Relaxed point defects in Sc12Co2Si2SbRe (Immm)

Each is one defect in a periodic cell, named by the atoms that it adds and removes. Nearby atoms may have rearranged, and its site needn't be the most stable one. Unless it was free, the lattice is the bulk crystal's, which may come from another functional.

One Sc vacancy (Co8Re4Sb4Sc47Si8, net moment 0.5 μB), relaxed in r2SCAN:
71
Lattice="0 0 -9.6017 -8.8816 -8.6143 0 -17.7632 0 0" pbc="T T T"
Co -17.772 -7.525 -9.596
Sc -20.09 -5.862 -9.595
Sc -11.178 -5.859 -9.58
Sc -6.543 -5.902 -9.591
Re -17.739 -4.29 -9.583
Re -8.857 -4.323 -9.583
Sc -20.061 -2.754 -9.582
Sc -11.207 -2.752 -9.595
Sc -15.424 -2.712 -9.588
Co -8.885 -1.088 -9.595
Si -22.207 -4.33 -8.431
Si -13.325 -4.284 -8.431
Sc -10.752 -0.001 -7.853
Sc -7.037 0 -7.864
Sc -1.877 0 -7.84
Sc -17.761 -6.069 -7.49
Sc -8.817 -6.142 -7.483
Sc -17.701 -2.475 -7.48
Sc -8.879 -2.545 -7.488
Sc -22.303 -6.912 -6.93
Sc -13.325 -6.843 -6.91
Sc -4.443 -1.772 -6.909
Sc -13.42 -1.705 -6.929
Sc -11.471 -4.275 -6.551
Sc -20.355 -4.338 -6.55
Sc -15.17 -4.336 -6.53
Sc -6.287 -4.278 -6.529
Si -17.668 0 -6.043
Si -8.885 0 -5.971
Sc -24.519 -7.072 -4.785
Sc -19.889 -7.066 -4.815
Sc -15.642 -7.068 -4.795
Sc -10.967 -7.058 -4.827
Co -22.185 -5.41 -4.801
Co -13.342 -5.383 -4.802
Sb -17.768 -4.315 -4.8
Sb -8.886 -4.299 -4.8
Co -13.305 -3.205 -4.799
Co -4.464 -3.23 -4.801
Sc -2.086 -1.554 -4.826
Sc -15.638 -1.543 -4.789
Sc -11.008 -1.549 -4.814
Sc -6.761 -1.545 -4.795
Re -13.299 0 -4.768
Re -4.423 0.001 -4.813
Si -17.756 0 -3.672
Si -8.879 0 -3.637
Sc -20.367 -4.318 -3.072
Sc -11.484 -4.294 -3.071
Sc -6.285 -4.297 -3.051
Sc -15.167 -4.316 -3.049
Sc -22.201 -6.856 -2.657
Sc -13.309 -6.852 -2.699
Sc -13.321 -1.759 -2.658
Sc -4.428 -1.762 -2.699
Sc -17.767 -6.066 -2.1
Sc -8.879 -6.065 -2.116
Sc -17.76 -2.549 -2.116
Sc -8.884 -2.547 -2.1
Sc -15.921 -8.613 -1.737
Sc -15.934 0 -1.743
Sc -10.712 -0.001 -1.733
Sc -1.823 0 -1.737
Si -22.201 -4.309 -1.16
Si -13.32 -4.304 -1.16
Co -9.012 -7.506 -0.052
Co -17.893 -1.108 -0.051
Sc -15.437 -5.844 -0.001
Sc -6.555 -2.77 -0.001
Sb -13.316 0 -0.032
Sb -4.45 -0.001 -0.002

One Re vacancy (Co8Re3Sb4Sc48Si8), relaxed in r2SCAN:
71
Lattice="0 0 -9.6017 -8.8816 -8.6143 0 -17.7632 0 0" pbc="T T T"
Si -22.204 -4.373 -8.429
Si -13.322 -4.242 -8.429
Sc -24.83 -8.612 -7.879
Sc -15.899 -8.612 -7.87
Sc -10.697 -0.004 -7.879
Sc -1.865 -0.003 -7.869
Sc -17.742 -6.065 -7.49
Sc -8.905 -6.064 -7.489
Sc -17.784 -2.55 -7.49
Sc -8.858 -2.551 -7.49
Sc -13.321 -6.841 -6.922
Sc -4.442 -1.774 -6.922
Sc -22.201 -6.918 -6.793
Sc -13.326 -1.697 -6.792
Sc -20.369 -4.351 -6.531
Sc -6.274 -4.354 -6.531
Sc -15.157 -4.266 -6.531
Sc -11.489 -4.26 -6.531
Si -8.858 0 -5.971
Si -0.023 0 -5.971
Sc -24.619 -7.073 -4.801
Sc -19.783 -7.067 -4.801
Sc -15.632 -7.06 -4.801
Sc -11.011 -7.058 -4.801
Co -13.322 -5.458 -4.801
Co -22.199 -5.355 -4.801
Sb -17.763 -4.308 -4.801
Sb -8.882 -4.307 -4.801
Co -13.323 -3.261 -4.801
Co -4.445 -3.158 -4.801
Sc -6.752 -1.556 -4.801
Sc -2.131 -1.555 -4.801
Sc -15.744 -1.547 -4.801
Sc -10.906 -1.542 -4.801
Re -4.441 0 -4.801
Si -8.858 0 -3.631
Si -0.023 0 -3.631
Sc -20.369 -4.351 -3.07
Sc -6.274 -4.354 -3.071
Sc -15.157 -4.266 -3.07
Sc -11.489 -4.26 -3.071
Sc -22.201 -6.918 -2.809
Sc -13.326 -1.697 -2.809
Sc -13.321 -6.841 -2.68
Sc -4.442 -1.774 -2.68
Sc -17.742 -6.065 -2.112
Sc -8.905 -6.064 -2.113
Sc -17.784 -2.55 -2.112
Sc -8.858 -2.551 -2.112
Sc -24.83 -8.612 -1.723
Sc -15.899 -8.612 -1.732
Sc -10.697 -0.004 -1.723
Sc -1.865 -0.003 -1.732
Si -22.204 -4.373 -1.172
Si -13.322 -4.242 -1.172
Co -17.746 -7.52 0
Co -8.901 -7.519 0
Sc -20.089 -5.887 0
Sc -6.556 -5.884 0
Sc -15.426 -5.83 0
Sc -11.22 -5.832 0
Re -17.763 -4.307 0
Re -8.881 -4.308 0
Sc -20.1 -2.785 0
Sc -6.543 -2.783 0
Sc -15.437 -2.728 0
Sc -11.207 -2.731 0
Co -17.781 -1.094 0
Co -8.863 -1.095 0
Sb -13.322 -0.001 0
Sb -4.441 0 0

One Co vacancy (Co7Re4Sb4Sc48Si8, net moment 1.4 μB), relaxed in r2SCAN:
71
Lattice="0 0 -9.6017 -8.8816 -8.6143 0 -17.7632 0 0" pbc="T T T"
Si -13.331 -4.278 -8.431
Si -4.434 -4.278 -8.431
Sc -19.602 -8.592 -7.862
Sc -15.924 -8.591 -7.862
Sc -15.896 -0.061 -7.862
Sc -1.866 -0.06 -7.865
Sc -8.882 -6.109 -7.641
Sc -17.764 -6.044 -7.482
Sc -17.764 -2.524 -7.492
Sc -8.882 -2.537 -7.494
Sc -22.216 -6.847 -6.918
Sc -13.31 -6.847 -6.919
Sc -13.301 -1.76 -6.9
Sc -4.462 -1.758 -6.901
Sc -11.456 -4.321 -6.551
Sc -20.365 -4.28 -6.527
Sc -15.163 -4.279 -6.529
Sc -6.306 -4.322 -6.549
Si -17.763 -8.601 -5.965
Si -8.882 -8.603 -5.991
Re -22.205 -8.604 -4.801
Re -13.322 -8.602 -4.801
Sc -24.551 -7.057 -4.801
Sc -19.895 -7.055 -4.801
Sc -15.631 -7.055 -4.801
Sc -10.976 -7.057 -4.801
Co -22.258 -5.405 -4.801
Co -13.264 -5.404 -4.801
Sb -8.882 -4.363 -4.801
Sb -17.763 -4.289 -4.801
Co -13.337 -3.22 -4.801
Co -4.429 -3.216 -4.801
Sc -10.987 -1.551 -4.801
Sc -6.776 -1.55 -4.801
Sc -15.643 -1.532 -4.801
Sc -2.121 -1.532 -4.801
Si -17.763 -8.601 -3.637
Si -8.882 -8.603 -3.611
Sc -20.365 -4.28 -3.075
Sc -15.163 -4.279 -3.073
Sc -11.456 -4.321 -3.05
Sc -6.306 -4.322 -3.053
Sc -22.216 -6.847 -2.684
Sc -13.31 -6.847 -2.683
Sc -13.301 -1.76 -2.702
Sc -4.462 -1.758 -2.701
Sc -17.764 -6.044 -2.12
Sc -17.764 -2.524 -2.11
Sc -8.882 -2.537 -2.108
Sc -8.882 -6.109 -1.961
Sc -19.602 -8.592 -1.74
Sc -15.924 -8.591 -1.74
Sc -15.896 -0.061 -1.739
Sc -1.866 -0.06 -1.737
Si -13.331 -4.278 -1.17
Si -4.434 -4.278 -1.17
Sb -22.193 -8.612 0
Co -17.766 -7.482 0
Sc -20.083 -5.839 0
Sc -15.445 -5.838 0
Sc -11.298 -5.783 0
Sc -6.466 -5.785 0
Re -17.764 -4.289 0
Re -8.882 -4.279 0
Sc -20.085 -2.739 0
Sc -15.443 -2.738 0
Sc -11.229 -2.713 0
Sc -6.534 -2.714 0
Co -8.88 -1.053 0
Co -17.76 -1.029 0
Sb -4.452 0.001 0

One Si vacancy (Co8Re4Sb4Sc48Si7, net moment 0.8 μB), relaxed in r2SCAN:
71
Lattice="0 0 -9.6017 -8.8816 -8.6143 0 -17.7632 0 0" pbc="T T T"
Co -17.765 -7.521 -9.598
Co -8.884 -7.502 -9.56
Sc -20.094 -5.861 -9.598
Sc -15.433 -5.86 -9.598
Sc -11.212 -2.754 -9.598
Sc -6.551 -2.753 -9.598
Co -17.761 -1.113 -9.56
Co -8.88 -1.093 -9.598
Sb -13.369 0 -9.593
Sb -4.394 0 -9.593
Si -13.322 -4.307 -8.432
Si -4.441 -4.307 -8.433
Sc -24.892 -8.612 -7.866
Sc -15.907 -8.613 -7.865
Sc -10.738 -0.001 -7.865
Sc -1.753 -0.002 -7.866
Sc -17.764 -6.09 -7.499
Sc -8.883 -5.967 -7.521
Sc -17.762 -2.648 -7.521
Sc -8.881 -2.525 -7.499
Sc -22.235 -6.861 -6.917
Sc -13.289 -6.862 -6.917
Sc -13.355 -1.752 -6.917
Sc -4.41 -1.753 -6.917
Sc -20.37 -4.325 -6.529
Sc -15.156 -4.328 -6.528
Sc -11.489 -4.286 -6.528
Sc -6.275 -4.289 -6.529
Si -8.882 0 -5.969
Sc -19.894 -7.071 -4.802
Sc -15.632 -7.072 -4.801
Sc -24.51 -7.027 -4.787
Sc -11.015 -7.027 -4.786
Co -22.218 -5.401 -4.792
Co -13.304 -5.402 -4.792
Sb -17.763 -4.336 -4.801
Sb -8.882 -4.279 -4.801
Co -13.341 -3.213 -4.792
Co -4.427 -3.214 -4.792
Sc -15.629 -1.587 -4.786
Sc -2.135 -1.587 -4.787
Sc -11.013 -1.543 -4.801
Sc -6.751 -1.543 -4.802
Re -13.357 0 -4.792
Re -4.406 0 -4.792
Si 0 0 -3.819
Si -8.882 0 -3.634
Sc -20.363 -4.319 -3.057
Sc -15.164 -4.322 -3.057
Sc -11.481 -4.292 -3.057
Sc -6.282 -4.295 -3.057
Sc -22.211 -6.855 -2.677
Sc -13.314 -6.855 -2.677
Sc -13.331 -1.76 -2.677
Sc -4.434 -1.759 -2.677
Sc -17.764 -6.079 -2.115
Sc -8.882 -6.057 -2.137
Sc -17.763 -2.557 -2.137
Sc -8.881 -2.535 -2.115
Sc -24.853 -8.613 -1.787
Sc -1.792 -0.002 -1.787
Sc -15.919 -8.613 -1.731
Sc -10.726 -0.002 -1.731
Si -13.322 -4.307 -1.16
Si -4.441 -4.307 -1.16
Sc -11.209 -5.871 -0.007
Sc -6.556 -5.87 -0.007
Re -17.763 -4.312 -0.021
Re -8.882 -4.302 -0.021
Sc -20.089 -2.744 -0.007
Sc -15.436 -2.743 -0.007

One Sb vacancy (Co8Re4Sb3Sc48Si8), relaxed in r2SCAN:
71
Lattice="0 0 -9.6017 -8.8816 -8.6143 0 -17.7632 0 0" pbc="T T T"
Si -13.307 -4.307 -8.434
Si -4.457 -4.307 -8.434
Sc -19.608 -8.6 -7.865
Sc -15.919 -8.597 -7.864
Sc -15.919 -0.014 -7.865
Sc -1.845 -0.017 -7.864
Sc -17.764 -6.061 -7.489
Sc -8.882 -6.093 -7.499
Sc -17.763 -2.553 -7.489
Sc -8.881 -2.521 -7.499
Sc -22.212 -6.849 -6.916
Sc -13.313 -6.849 -6.916
Sc -13.315 -1.765 -6.916
Sc -4.45 -1.766 -6.916
Sc -20.377 -4.305 -6.541
Sc -15.15 -4.308 -6.54
Sc -11.465 -4.306 -6.534
Sc -6.298 -4.308 -6.534
Si -17.763 -8.591 -5.966
Si -17.763 -0.024 -5.966
Sc -24.514 -7.108 -4.801
Sc -11.011 -7.107 -4.801
Sc -19.883 -7.042 -4.801
Sc -15.643 -7.043 -4.801
Co -22.237 -5.401 -4.801
Co -13.284 -5.4 -4.801
Sb -17.763 -4.307 -4.801
Co -13.291 -3.213 -4.801
Co -4.478 -3.214 -4.801
Sc -15.643 -1.572 -4.801
Sc -2.121 -1.571 -4.801
Sc -11.012 -1.506 -4.801
Sc -6.752 -1.507 -4.801
Re -13.322 0 -4.801
Re -4.441 0 -4.801
Si -17.763 -8.591 -3.636
Si -17.763 -0.024 -3.636
Sc -20.377 -4.305 -3.061
Sc -15.15 -4.308 -3.061
Sc -11.465 -4.306 -3.067
Sc -6.298 -4.308 -3.067
Sc -22.212 -6.849 -2.686
Sc -13.313 -6.849 -2.686
Sc -13.315 -1.765 -2.686
Sc -4.45 -1.766 -2.686
Sc -17.764 -6.061 -2.113
Sc -8.882 -6.093 -2.103
Sc -17.763 -2.553 -2.113
Sc -8.881 -2.521 -2.103
Sc -19.608 -8.6 -1.737
Sc -15.919 -8.597 -1.738
Sc -15.919 -0.014 -1.737
Sc -1.845 -0.017 -1.738
Si -13.307 -4.307 -1.167
Si -4.457 -4.307 -1.167
Co -17.765 -7.524 0
Co -8.885 -7.524 0
Sc -20.092 -5.853 0
Sc -15.436 -5.853 0
Sc -11.204 -5.867 0
Sc -6.56 -5.865 0
Re -17.763 -4.307 0
Re -8.882 -4.307 0
Sc -20.091 -2.762 0
Sc -15.435 -2.761 0
Sc -11.203 -2.749 0
Sc -6.56 -2.747 0
Co -17.761 -1.09 0
Co -8.879 -1.09 0
Sb -13.323 0 0
Sb -4.441 0 0
